Relaxed crystal structures

FeBi (P4/nmm), relaxed in r2SCAN+rVV10:
{"group": "P4/nmm", "origin": 2, "cell": {"a": 3.471, "c": 7.699}, "sites": [["Fe", "2a", 0.75, 0.25, 0], ["Bi", "2c", 0.25, 0.25, 0.2863]]}

FeBi (P63/mmc), relaxed in r2SCAN+rVV10:
{"group": "P6_3/mmc", "cell": {"a": 4.31, "c": 5.255}, "sites": [["Fe", "2a", 0, 0, 0], ["Bi", "2c", "1/3", "2/3", 0.25]]}

FeBi (P6/mmm), relaxed in r2SCAN+rVV10:
{"group": "P6/mmm", "cell": {"a": 5.522, "c": 4.854}, "sites": [["Fe", "3f", 0.5, 0, 0], ["Bi", "1a", 0, 0, 0], ["Bi", "2d", "1/3", "2/3", 0.5]]}

FeBi (P-1), relaxed in r2SCAN+rVV10:
{"group": "P-1", "cell": {"a": 4.903, "b": 4.739, "c": 58.707, "alpha": 87.82, "beta": 88.69, "gamma": 57.02}, "sites": [["Fe", "2i", 0.2895, 0.2474, 0.0101], ["Fe", "2i", 0.7893, 0.2475, 0.0101], ["Fe", "2i", 0.3664, 0.7425, 0.0302], ["Fe", "2i", 0.8668, 0.7419, 0.0302], ["Fe", "2i", 0.9431, 0.2365, 0.05], ["Fe", "2i", 0.4445, 0.237, 0.0503], ["Fe", "2i", 0.0218, 0.7328, 0.0706], ["Fe", "2i", 0.524, 0.7284, 0.0703], ["Fe", "2i", 0.1071, 0.2223, 0.0897], ["Fe", "2i", 0.6012, 0.2267, 0.0916], ["Fe", "2i", 0.1396, 0.7607, 0.1106], ["Fe", "2i", 0.6828, 0.6763, 0.1099], ["Bi", "2i", 0.2718, 0.2046, 0.1359], ["Bi", "2i", 0.9261, 0.974, 0.172], ["Bi", "2i", 0.5661, 0.6208, 0.1993], ["Bi", "2i", 0.2837, 0.3345, 0.2346], ["Bi", "2i", 0.9093, 0.9732, 0.2628], ["Bi", "2i", 0.6378, 0.6759, 0.2973], ["Bi", "2i", 0.2586, 0.3136, 0.3258], ["Bi", "2i", 0.9899, 0.0128, 0.36], ["Bi", "2i", 0.6084, 0.6498, 0.3887], ["Bi", "2i", 0.3411, 0.3477, 0.4228], ["Bi", "2i", 0.9586, 0.9844, 0.4516], ["Bi", "2i", 0.6914, 0.6817, 0.4856]]}

FeBi (C2/m), relaxed in r2SCAN+rVV10:
{"group": "C2/m", "cell": {"a": 8.316, "b": 4.22, "c": 63.733, "beta": 94.09}, "sites": [["Fe", "4i", 0.092, 0, 0.016], ["Fe", "4i", 0.4254, 0, 0.016], ["Fe", "4i", 0.7589, 0, 0.0159], ["Fe", "4i", 0.2764, 0, 0.048], ["Fe", "4i", 0.6102, 0, 0.0478], ["Fe", "4i", 0.9426, 0, 0.0479], ["Fe", "4i", 0.1259, 0, 0.0798], ["Fe", "4i", 0.4634, 0, 0.0797], ["Fe", "4i", 0.7938, 0, 0.0801], ["Fe", "4i", 0.3142, 0, 0.11], ["Fe", "4i", 0.6432, 0, 0.1126], ["Fe", "4i", 0.9731, 0, 0.1124], ["Bi", "4i", 0.2054, 0, 0.1477], ["Bi", "4i", 0.5584, 0, 0.1765], ["Bi", "4i", 0.8601, 0, 0.2083], ["Bi", "4i", 0.2297, 0, 0.2373], ["Bi", "4i", 0.5235, 0, 0.27], ["Bi", "4i", 0.8912, 0, 0.2983], ["Bi", "4i", 0.1814, 0, 0.3317], ["Bi", "4i", 0.5477, 0, 0.3597], ["Bi", "4i", 0.8367, 0, 0.3935], ["Bi", "4i", 0.2022, 0, 0.4213], ["Bi", "4i", 0.4908, 0, 0.4553], ["Bi", "4i", 0.8557, 0, 0.4829]]}

FeBi (P-1), relaxed in r2SCAN+rVV10:
{"group": "P-1", "cell": {"a": 4.929, "b": 4.591, "c": 50.512, "alpha": 91.24, "beta": 90.63, "gamma": 94.67}, "sites": [["Fe", "2i", 0.9399, 0.1297, 0.0205], ["Fe", "2i", 0.4399, 0.1303, 0.0205], ["Fe", "2i", 0.1898, 0.63, 0.0205], ["Fe", "2i", 0.69, 0.63, 0.0205], ["Fe", "2i", 0.32, 0.3905, 0.0614], ["Fe", "2i", 0.8204, 0.3896, 0.0614], ["Fe", "2i", 0.5691, 0.8904, 0.0614], ["Fe", "2i", 0.0695, 0.8897, 0.0614], ["Fe", "2i", 0.6995, 0.6499, 0.1019], ["Fe", "2i", 0.1995, 0.65, 0.1025], ["Fe", "2i", 0.9503, 0.1424, 0.1024], ["Fe", "2i", 0.449, 0.1578, 0.1023], ["Bi", "2i", 0.9323, 0.4435, 0.1492], ["Bi", "2i", 0.4781, 0.881, 0.1492], ["Bi", "2i", 1.0081, 0.9032, 0.2152], ["Bi", "2i", 0.4196, 0.4515, 0.2152], ["Bi", "2i", -0.0696, 0.9657, 0.2758], ["Bi", "2i", 0.5129, 0.4193, 0.2758], ["Bi", "2i", 1.0245, 0.9352, 0.3416], ["Bi", "2i", 0.4346, 0.4843, 0.3417], ["Bi", "2i", -0.055, 0.9998, 0.4043], ["Bi", "2i", 0.5304, 0.4514, 0.4043], ["Bi", "2i", 1.0397, -0.0324, 0.4684], ["Bi", "2i", 0.4521, 0.5164, 0.4684]]}

FeBi (P-1), relaxed in r2SCAN+rVV10:
{"group": "P-1", "cell": {"a": 4.906, "b": 4.748, "c": 77.964, "alpha": 89.95, "beta": 89.37, "gamma": 57.01}, "sites": [["Fe", "2i", 0.0374, 0.2527, 0.0076], ["Fe", "2i", 0.5372, 0.253, 0.0076], ["Fe", "2i", 0.1121, 0.7584, 0.0227], ["Fe", "2i", 0.6123, 0.7582, 0.0227], ["Fe", "2i", 0.1877, 0.2636, 0.0378], ["Fe", "2i", 0.6876, 0.264, 0.0378], ["Fe", "2i", 0.2629, 0.7691, 0.053], ["Fe", "2i", 0.7626, 0.7696, 0.0529], ["Fe", "2i", 0.3368, 0.2741, 0.0678], ["Fe", "2i", 0.838, 0.275, 0.068], ["Fe", "2i", 0.4121, 0.7816, 0.0833], ["Fe", "2i", 0.9143, 0.7772, 0.0831], ["Fe", "2i", 0.4946, 0.2814, 0.0977], ["Fe", "2i", 0.989, 0.2869, 0.0991], ["Fe", "2i", 0.5255, 0.8302, 0.1134], ["Fe", "2i", 0.0677, 0.7472, 0.1129], ["Bi", "2i", 0.6511, 0.289, 0.1324], ["Bi", "2i", 0.2986, 0.0808, 0.1595], ["Bi", "2i", 0.9352, 0.7411, 0.1801], ["Bi", "2i", 0.6483, 0.4733, 0.2065], ["Bi", "2i", 0.2694, 0.1259, 0.2278], ["Bi", "2i", 0.9932, 0.8468, 0.2536], ["Bi", "2i", 0.6092, 0.4985, 0.2751], ["Bi", "2i", 0.336, 0.2155, 0.3007], ["Bi", "2i", 0.9491, 0.8667, 0.3224], ["Bi", "2i", 0.6774, 0.5816, 0.3478], ["Bi", "2i", 0.289, 0.2326, 0.3696], ["Bi", "2i", 0.0173, 0.9466, 0.3948], ["Bi", "2i", 0.6279, 0.5973, 0.4167], ["Bi", "2i", 0.3564, 0.3108, 0.4419], ["Bi", "2i", 0.9665, 0.9614, 0.4639], ["Bi", "2i", 0.695, 0.6747, 0.489]]}
